Relaxed crystal structures

CaRh3As2 (C2/m), relaxed in r2SCAN:
{"group": "C2/m", "cell": {"a": 16.21, "b": 3.97, "c": 9.859, "beta": 107.42}, "sites": [["Ca", "2a", 0, 0, 0], ["Ca", "4i", 0.1596, 0, 0.7002], ["Rh", "2d", 0, 0.5, 0.5], ["Rh", "4i", 0.0381, 0, 0.3228], ["Rh", "4i", 0.2171, 0, 0.3963], ["Rh", "4i", 0.319, 0, 0.0384], ["Rh", "4i", 0.3751, 0, 0.7913], ["As", "4i", 0.194, 0, 0.1303], ["As", "4i", 0.362, 0, 0.5437], ["As", "4i", 0.4595, 0, 0.218]]}

CaRh2Si2 (I4/mmm), relaxed in r2SCAN:
{"group": "I4/mmm", "cell": {"a": 4.072, "c": 10.013}, "sites": [["Ca", "2a", 0, 0, 0], ["Rh", "4d", 0, 0.5, 0.25], ["Si", "4e", 0, 0, 0.3726]]}

Ca4Rh7As6 (Im-3m), relaxed in r2SCAN:
{"group": "Im-3m", "cell": {"a": 8.342}, "sites": [["Ca", "8c", 0.25, 0.25, 0.25], ["Rh", "2a", 0, 0, 0], ["Rh", "12d", 0.25, 0, 0.5], ["As", "12e", 0.3231, 0, 0]]}

CaRh3Te6 (P-31m), relaxed in r2SCAN:
{"group": "P-31m", "cell": {"a": 7.002, "c": 6.593}, "sites": [["Ca", "1b", 0, 0, 0.5], ["Rh", "1a", 0, 0, 0], ["Rh", "2c", "1/3", "2/3", 0], ["Te", "6k", 0.3392, 0, 0.199]]}

CaNi2Rh3 (P6/mmm), relaxed in r2SCAN:
{"group": "P6/mmm", "cell": {"a": 5.192, "c": 3.974}, "sites": [["Ca", "1a", 0, 0, 0], ["Ni", "2c", "1/3", "2/3", 0], ["Rh", "3g", 0.5, 0, 0.5]]}

CaRh3Zn2 (P6/mmm), relaxed in PBEsol:
{"group": "P6/mmm", "cell": {"a": 5.354, "c": 3.992}, "sites": [["Ca", "1a", 0, 0, 0], ["Zn", "2c", "1/3", "2/3", 0], ["Rh", "3g", 0.5, 0, 0.5]]}

CaRh2Zn3 (P6/mmm), relaxed in PBEsol:
{"group": "P6/mmm", "cell": {"a": 5.342, "c": 4.022}, "sites": [["Ca", "1a", 0, 0, 0], ["Rh", "2c", "1/3", "2/3", 0], ["Zn", "3g", 0.5, 0, 0.5]]}

CaRh3Ga2 (P6/mmm), relaxed in PBEsol:
{"group": "P6/mmm", "cell": {"a": 5.535, "c": 3.803}, "sites": [["Ca", "1a", 0, 0, 0], ["Ga", "2c", "1/3", "2/3", 0], ["Rh", "3g", 0.5, 0, 0.5]]}

CaNi3Rh2 (P6/mmm), relaxed in r2SCAN:
{"group": "P6/mmm", "cell": {"a": 4.985, "c": 4.15}, "sites": [["Ca", "1a", 0, 0, 0], ["Rh", "2c", "1/3", "2/3", 0], ["Ni", "3g", 0.5, 0, 0.5]]}

Ca2Rh6B (Fm-3m), relaxed in PBEsol:
{"group": "Fm-3m", "cell": {"a": 8.081}, "sites": [["Ca", "8c", 0.25, 0.25, 0.25], ["B", "4a", 0, 0, 0], ["Rh", "24e", 0.2593, 0, 0]]}

CaRh3Be2 (P6/mmm), relaxed in r2SCAN:
{"group": "P6/mmm", "cell": {"a": 5.566, "c": 3.164}, "sites": [["Ca", "1a", 0, 0, 0], ["Be", "2c", "1/3", "2/3", 0], ["Rh", "3g", 0.5, 0, 0.5]]}
